Relaxed structures: F-43m SiGe(110) on Fm-3m AgCl(110)

3 cells of SiGe(110) on 3 of AgCl(110), with [1-1-2] along [1-1-2]; the film is strained by −0.5% and −0.5% in the plane and +0.4% along its normal. The learned potential PET-MAD placed the film on the substrate, for up to three pairs of terminations. DFT then relaxed up to 6 Å on each side of the interface, with the rest of the substrate held and the rest of the film rigid, and the same atoms of each slab alone.

The interface (Ag36Cl36Ge36H6Si36), relaxed in r2SCAN+rVV10:
150
Lattice="3.8906 5.5021 0 -7.7811 5.5021 0 0 0 60.48" pbc="T T F"
Cl -5.828 5.523 6.886
Cl -1.937 5.523 6.886
Cl 1.954 5.523 6.886
Ag -1.95 2.767 7.209
Ag 1.941 2.767 7.209
Ag -1.95 8.269 7.209
Ag 0.01 0.016 8.777
Ag -3.881 5.519 8.777
Ag 0.01 5.518 8.777
Cl -3.894 2.769 9.008
Cl -0.003 2.769 9.008
Cl -3.894 8.272 9.008
Cl -5.828 5.508 10.861
Cl -1.937 5.508 10.861
Cl 1.954 5.508 10.861
Ag -1.95 2.75 10.951
Ag 1.94 2.75 10.951
Ag -1.95 8.252 10.951
Ag 0 0 12.85
Cl -3.891 2.751 12.85
Cl 0 2.751 12.85
Ag -3.891 5.502 12.85
Ag 0 5.502 12.85
Cl -3.891 8.253 12.85
Ag -1.945 2.751 14.796
Ag 1.945 2.751 14.796
Cl -5.836 5.502 14.796
Cl -1.945 5.502 14.796
Cl 1.945 5.502 14.796
Ag -1.945 8.253 14.796
Ag 0 0 16.741
Cl -3.891 2.751 16.741
Cl 0 2.751 16.741
Ag -3.891 5.502 16.741
Ag 0 5.502 16.741
Cl -3.891 8.253 16.741
Ag -1.945 2.751 18.686
Ag 1.945 2.751 18.686
Cl -5.836 5.502 18.686
Cl -1.945 5.502 18.686
Cl 1.945 5.502 18.686
Ag -1.945 8.253 18.686
Ag 0 0 20.632
Cl -3.891 2.751 20.632
Cl 0 2.751 20.632
Ag -3.891 5.502 20.632
Ag 0 5.502 20.632
Cl -3.891 8.253 20.632
Ag -1.945 2.751 22.577
Ag 1.945 2.751 22.577
Cl -5.836 5.502 22.577
Cl -1.945 5.502 22.577
Cl 1.945 5.502 22.577
Ag -1.945 8.253 22.577
Cl -0.02 2.786 24.363
Ag -3.674 5.416 24.432
Cl -0.124 8.067 24.641
Cl -3.922 8.336 24.568
Ag -0.091 0.106 24.652
Ag 0.102 5.383 24.75
Cl -5.572 5.428 26.135
Ag -2.111 2.744 26.282
Ag -2.242 8.251 26.64
Cl 1.959 5.451 26.703
Ag -5.34 8.304 26.822
Cl -1.875 5.684 26.864
Cl -0.038 2.795 27.723
Ag -4.114 6.072 28.204
Cl -2.923 9.642 28.82
Cl -3.646 2.856 28.908
Ag 0.175 5.173 29.011
Ag -6.354 7.056 29.414
Ge -1.941 5.502 30.637
Si -4.113 6.739 30.592
Si -2.594 3.21 30.742
Si 2.027 4.984 30.728
Ge -0.819 1.639 30.826
Ge -3.799 9.073 30.849
Ge -0.194 8.195 32.634
Si -2.193 9.568 32.631
Si -0.909 5.905 32.745
Ge -5.37 6.336 32.661
Si 0.425 2.182 32.779
Ge 0.997 4.504 32.811
Ge -0.891 1.757 34.717
Si -2.833 3.156 34.65
Si 2.373 4.96 34.7
Ge -2.185 5.454 34.706
Si -4.13 6.803 34.667
Ge -3.448 9.097 34.653
Si 0.42 2.225 36.646
Ge 1.074 4.52 36.646
Si -0.877 5.893 36.646
Ge -5.41 6.354 36.646
Ge -0.223 8.188 36.646
Si -2.174 9.561 36.646
Ge -0.871 1.769 38.61
Si -2.823 3.142 38.609
Si 2.365 4.976 38.609
Ge -2.168 5.437 38.61
Si -4.119 6.81 38.609
Ge -3.465 9.105 38.61
Si 0.42 2.225 40.573
Ge 1.074 4.52 40.574
Si -0.877 5.893 40.573
Ge -5.41 6.354 40.574
Ge -0.223 8.188 40.574
Si -2.174 9.561 40.573
Ge -0.871 1.769 42.538
Si -2.823 3.142 42.537
Si 2.365 4.976 42.537
Ge -2.168 5.437 42.538
Si -4.119 6.81 42.537
Ge -3.465 9.105 42.538
Si 0.42 2.225 44.501
Ge 1.074 4.52 44.502
Si -0.877 5.893 44.501
Ge -5.41 6.354 44.502
Ge -0.223 8.188 44.502
Si -2.174 9.561 44.501
Ge -0.871 1.769 46.465
Si -2.823 3.142 46.465
Si 2.365 4.976 46.465
Ge -2.168 5.437 46.465
Si -4.119 6.81 46.465
Ge -3.465 9.105 46.465
Si 0.421 2.224 48.426
Ge 1.078 4.518 48.427
Si -0.875 5.892 48.426
Ge -5.407 6.352 48.427
Ge -0.219 8.186 48.427
Si -2.172 9.56 48.426
Ge -0.865 1.766 50.388
Si -2.816 3.14 50.388
Si 2.371 4.974 50.388
Ge -2.162 5.434 50.388
Si -4.113 6.808 50.388
Ge -3.459 9.102 50.388
Si 0.435 2.227 52.333
Ge 1.062 4.512 52.32
Si -0.862 5.895 52.333
Ge -5.422 6.346 52.32
Ge -0.235 8.18 52.32
Si -2.159 9.563 52.333
H -0.403 1.936 53.534
H -1.7 5.604 53.534
H -2.996 9.272 53.534
H -3.274 2.98 53.564
H 1.913 4.814 53.564
H -4.571 6.648 53.564

The strained slab of F-43m SiGe(110) alone (Ge36H6Si36), relaxed in r2SCAN+rVV10:
78
Lattice="3.8906 5.5021 0 -7.7811 5.5021 0 0 0 38.4" pbc="T T F"
Ge -0.701 1.831 7.66
Ge -1.997 5.499 7.66
Ge -3.294 9.167 7.66
Si -2.455 3.273 8.429
Si 2.733 5.107 8.429
Si -3.751 6.941 8.429
Si 0.344 2.197 9.853
Ge 1.006 4.497 9.92
Si -0.953 5.866 9.853
Ge -5.479 6.331 9.92
Ge -0.291 8.165 9.921
Si -2.249 9.534 9.852
Ge -0.901 1.764 11.864
Si -2.861 3.133 11.89
Si 2.326 4.967 11.89
Ge -2.198 5.433 11.864
Si -4.158 6.801 11.89
Ge -3.495 9.101 11.864
Si 0.372 2.217 13.847
Ge 1.026 4.512 13.848
Si -0.925 5.885 13.847
Ge -5.458 6.346 13.848
Ge -0.271 8.18 13.848
Si -2.222 9.553 13.847
Ge -0.919 1.761 15.811
Si -2.87 3.134 15.811
Si 2.317 4.968 15.811
Ge -2.216 5.429 15.811
Si -4.167 6.802 15.811
Ge -3.513 9.097 15.811
Si 0.372 2.217 17.774
Ge 1.026 4.512 17.775
Si -0.925 5.885 17.774
Ge -5.458 6.346 17.775
Ge -0.271 8.18 17.775
Si -2.222 9.553 17.774
Ge -0.919 1.761 19.739
Si -2.87 3.134 19.738
Si 2.317 4.968 19.738
Ge -2.216 5.429 19.739
Si -4.167 6.802 19.738
Ge -3.513 9.097 19.739
Si 0.372 2.217 21.702
Ge 1.026 4.512 21.703
Si -0.925 5.885 21.702
Ge -5.458 6.346 21.703
Ge -0.271 8.18 21.703
Si -2.222 9.553 21.702
Ge -0.919 1.761 23.666
Si -2.87 3.134 23.666
Si 2.317 4.968 23.666
Ge -2.216 5.429 23.666
Si -4.167 6.802 23.666
Ge -3.513 9.097 23.666
Si 0.374 2.215 25.627
Ge 1.03 4.51 25.628
Si -0.923 5.883 25.627
Ge -5.454 6.344 25.628
Ge -0.267 8.178 25.628
Si -2.22 9.551 25.627
Ge -0.912 1.758 27.589
Si -2.864 3.132 27.59
Si 2.324 4.966 27.59
Ge -2.209 5.426 27.589
Si -4.161 6.8 27.59
Ge -3.506 9.094 27.589
Si 0.387 2.218 29.534
Ge 1.015 4.503 29.521
Si -0.91 5.886 29.534
Ge -5.47 6.337 29.521
Ge -0.282 8.171 29.521
Si -2.206 9.554 29.534
H -0.45 1.927 30.735
H -1.747 5.595 30.735
H -3.044 9.263 30.735
H -3.322 2.972 30.766
H 1.866 4.806 30.766
H -4.618 6.64 30.766
